Relaxed structures: Fm-3m Ag(110) on P-1 Te3SeO8(001)

8 cells of Ag(110) on 3 of Te3SeO8(001), with [1-1-1] along [1-10]; the film is strained by +2.2% and −3.1% in the plane and +1.0% along its normal. The learned potential PET-MAD placed the film on the substrate, for up to three pairs of terminations. DFT then relaxed up to 6 Å on each side of the interface, with the rest of the substrate held and the rest of the film rigid, and the same atoms of each slab alone.

The interface (Ag64O96Se12Te36), relaxed in r2SCAN+rVV10:
208
Lattice="-2.4453 6.4616 0 -12.0144 -6.4616 0 0 0 46.08" pbc="T T F"
O -10.216 -5.478 6.548
O -7.841 0.984 6.548
O -3.021 0.984 6.548
Se -8.984 -4.33 6.819
Se -6.609 2.131 6.819
Se -1.789 2.131 6.819
O -9.867 -2.966 7.377
O -7.493 3.495 7.377
O -2.673 3.495 7.377
O -12.102 -1.418 7.949
O -7.282 -1.418 7.949
Te -13.696 -0.38 7.906
Te -8.876 -0.38 7.906
Te -4.056 -0.38 7.906
O -4.907 5.043 7.949
O -10.659 1.571 8.221
O -5.839 1.571 8.221
O -1.019 1.571 8.221
Te -11.114 -2.701 9.197
Te -6.294 -2.701 9.197
Te -3.919 3.761 9.197
O -10.731 -5.656 9.341
O -8.356 0.805 9.341
O -3.537 0.805 9.341
O -9.832 -1.298 9.457
O -5.012 -1.298 9.457
O -2.637 5.163 9.457
O -9.677 -3.609 10.599
Te -11.636 1.003 10.551
Te -6.816 1.002 10.551
Te -1.996 1.003 10.551
O -7.302 2.853 10.599
O -2.482 2.853 10.599
O -11.974 -1.753 10.768
O -7.154 -1.753 10.768
O -4.779 4.709 10.768
O -12.766 0.482 12.019
O -7.947 0.482 12.019
O -3.127 0.482 12.019
O -12.596 -4.151 12.142
O -7.776 -4.151 12.142
O -5.401 2.311 12.142
Te -13.102 -2.32 12.221
Te -8.282 -2.32 12.221
Te -5.907 4.142 12.221
O -10.102 0.017 13.307
O -5.282 0.017 13.307
O -0.463 0.017 13.307
O -11.564 -2.106 13.408
O -6.744 -2.106 13.408
O -4.37 4.356 13.408
Te -11.195 -5.07 13.576
Te -8.82 1.391 13.576
Te -4 1.391 13.576
O -9.254 -2.901 14.533
O -6.88 3.561 14.533
O -2.06 3.561 14.533
Te -11.047 -0.933 14.833
Te -6.227 -0.933 14.833
O -12.643 0.091 14.782
O -7.823 0.091 14.782
O -3.003 0.091 14.782
Te -3.852 5.529 14.833
O -12.44 -4.831 15.417
O -10.065 1.631 15.417
O -5.245 1.631 15.417
Se -8.517 -3.457 15.968
Se -6.142 3.005 15.968
Se -1.323 3.005 15.968
O -12.088 -2.301 16.212
O -7.268 -2.301 16.212
O -4.894 4.161 16.212
O -10.023 -0.713 17.721
O -5.203 -0.713 17.721
O -2.829 5.749 17.721
Se -13.594 0.443 17.965
Se -8.774 0.443 17.965
Se -3.954 0.443 17.965
O -12.046 -4.644 18.516
O -9.671 1.817 18.516
O -4.852 1.817 18.516
Te -11.064 -2.081 19.1
Te -6.244 -2.081 19.1
Te -3.87 4.381 19.1
O -9.468 -3.105 19.15
O -7.094 3.357 19.15
O -2.274 3.357 19.15
O -12.857 -0.113 19.399
O -8.037 -0.113 19.399
O -3.217 -0.113 19.399
Te -8.471 -4.405 20.356
Te -6.097 2.057 20.356
Te -1.277 2.057 20.356
O -10.547 -0.908 20.525
O -5.727 -0.908 20.525
O -3.352 5.554 20.525
O -12.009 -3.03 20.625
O -7.189 -3.03 20.625
O -4.814 3.431 20.625
Te -13.829 -0.694 21.711
Te -9.009 -0.694 21.711
Te -4.189 -0.694 21.711
O -11.89 -5.325 21.79
O -9.515 1.137 21.79
O -4.696 1.137 21.79
O -9.345 -3.495 21.913
O -6.97 2.966 21.913
O -2.15 2.966 21.913
O -10.124 -1.25 23.165
O -5.32 -1.247 23.169
O -2.946 5.223 23.168
O -12.408 0.585 23.28
O -7.597 0.578 23.307
O -2.767 0.581 23.276
Te -10.481 -4.036 23.359
Te -8.101 2.422 23.36
Te -3.283 2.422 23.362
O -12.291 -1.723 24.435
O -7.471 -1.744 24.487
O -1.748 2.643 24.543
O -5.115 4.75 24.46
O -8.952 -3.833 24.573
O -6.577 2.636 24.569
Te -11.021 -0.331 24.713
Te -6.199 -0.343 24.734
Te -1.374 -0.331 24.712
O -11.48 -4.638 25.593
O -4.243 1.841 25.592
O -9.093 1.839 25.698
O -2.834 4.834 25.94
Te -8.452 -2.654 26.011
Te -13.244 -2.645 25.989
O -10.04 -1.631 25.954
O -5.204 -1.634 25.971
Te -6.045 3.825 25.988
O -12.316 -0.12 26.502
O -7.487 -0.124 26.548
O -2.662 -0.107 26.584
Se -10.804 -5.24 27.03
Se -3.525 1.307 27.042
Se -8.344 1.257 27.102
O -9.549 -4.092 27.335
O -7.041 2.367 27.33
O -2.239 2.408 27.282
Ag -6.8 -1.642 29.526
Ag -1.958 -0.094 29.541
Ag -1.983 4.801 29.495
Ag -9.088 -4.838 29.603
Ag -11.591 -3.198 29.552
Ag -9.212 -0.075 29.582
Ag -6.773 3.229 29.56
Ag -4.409 1.553 29.652
Ag -11.57 -5.681 30.878
Ag -4.376 -0.865 30.942
Ag -11.621 -0.819 30.915
Ag -6.806 0.763 30.949
Ag -9.179 2.408 30.941
Ag -1.956 2.379 30.908
Ag -4.374 3.998 30.932
Ag -9.18 -2.439 30.959
Ag -9.177 -4.875 32.418
Ag -11.581 -3.262 32.408
Ag -6.77 -1.647 32.424
Ag -9.209 -0.022 32.433
Ag -1.957 -0.027 32.41
Ag -4.37 1.579 32.441
Ag -6.793 3.191 32.415
Ag -1.993 4.816 32.399
Ag -11.572 -5.688 33.844
Ag -11.608 -0.843 33.846
Ag -1.97 2.398 33.846
Ag -9.186 -2.452 33.854
Ag -4.364 -0.845 33.858
Ag -6.788 0.774 33.858
Ag -9.208 2.397 33.863
Ag -4.391 4.014 33.851
Ag -9.167 -4.877 35.298
Ag -11.586 -3.261 35.298
Ag -6.775 -1.646 35.298
Ag -9.193 -0.031 35.298
Ag -1.964 -0.031 35.298
Ag -4.382 1.585 35.298
Ag -6.801 3.2 35.298
Ag -1.99 4.816 35.298
Ag -11.567 -5.687 36.741
Ag -9.175 -2.456 36.741
Ag -11.593 -0.841 36.741
Ag -4.364 -0.841 36.741
Ag -6.782 0.774 36.741
Ag -9.201 2.39 36.741
Ag -1.971 2.39 36.741
Ag -4.39 4.005 36.741
Ag -9.163 -4.879 38.24
Ag -11.582 -3.264 38.24
Ag -6.771 -1.649 38.24
Ag -9.19 -0.033 38.24
Ag -1.96 -0.033 38.24
Ag -4.379 1.582 38.24
Ag -6.798 3.198 38.24
Ag -1.986 4.813 38.24
Ag -11.571 -5.689 39.59
Ag -9.179 -2.458 39.59
Ag -11.598 -0.842 39.59
Ag -4.368 -0.842 39.59
Ag -6.786 0.773 39.59
Ag -9.205 2.389 39.59
Ag -1.975 2.389 39.59
Ag -4.394 4.004 39.59

The strained slab of Fm-3m Ag(110) alone (Ag64), relaxed in r2SCAN+rVV10:
64
Lattice="-2.4453 6.4616 0 -12.0144 -6.4616 0 0 0 24" pbc="T T F"
Ag -9.173 -4.872 6.972
Ag -11.592 -3.256 6.972
Ag -6.781 -1.641 6.972
Ag -9.2 -0.025 6.972
Ag -1.97 -0.025 6.972
Ag -4.388 1.59 6.972
Ag -6.807 3.205 6.972
Ag -1.996 4.821 6.972
Ag -11.578 -5.679 8.333
Ag -9.186 -2.449 8.333
Ag -11.605 -0.833 8.333
Ag -4.375 -0.833 8.333
Ag -6.794 0.782 8.333
Ag -9.213 2.398 8.333
Ag -1.983 2.398 8.333
Ag -4.401 4.013 8.333
Ag -9.173 -4.872 9.846
Ag -11.592 -3.256 9.846
Ag -6.78 -1.641 9.846
Ag -9.199 -0.025 9.846
Ag -1.969 -0.025 9.846
Ag -4.388 1.59 9.846
Ag -6.807 3.205 9.846
Ag -1.996 4.821 9.846
Ag -11.579 -5.679 11.276
Ag -9.186 -2.448 11.276
Ag -11.605 -0.833 11.276
Ag -4.375 -0.833 11.276
Ag -6.794 0.782 11.276
Ag -9.213 2.398 11.276
Ag -1.983 2.398 11.276
Ag -4.402 4.013 11.276
Ag -9.173 -4.872 12.732
Ag -11.592 -3.256 12.732
Ag -6.781 -1.641 12.732
Ag -9.2 -0.025 12.732
Ag -1.97 -0.025 12.732
Ag -4.389 1.59 12.732
Ag -6.807 3.205 12.732
Ag -1.996 4.821 12.732
Ag -11.573 -5.682 14.174
Ag -9.181 -2.451 14.174
Ag -11.6 -0.836 14.174
Ag -4.37 -0.836 14.174
Ag -6.789 0.78 14.174
Ag -9.207 2.395 14.174
Ag -1.978 2.395 14.174
Ag -4.396 4.011 14.174
Ag -9.169 -4.874 15.673
Ag -11.588 -3.259 15.673
Ag -6.777 -1.643 15.673
Ag -9.196 -0.028 15.673
Ag -1.966 -0.028 15.673
Ag -4.385 1.587 15.673
Ag -6.804 3.203 15.673
Ag -1.993 4.818 15.673
Ag -11.577 -5.683 17.023
Ag -9.185 -2.452 17.023
Ag -11.604 -0.837 17.023
Ag -4.374 -0.837 17.023
Ag -6.793 0.778 17.023
Ag -9.211 2.394 17.023
Ag -1.982 2.394 17.023
Ag -4.401 4.009 17.023
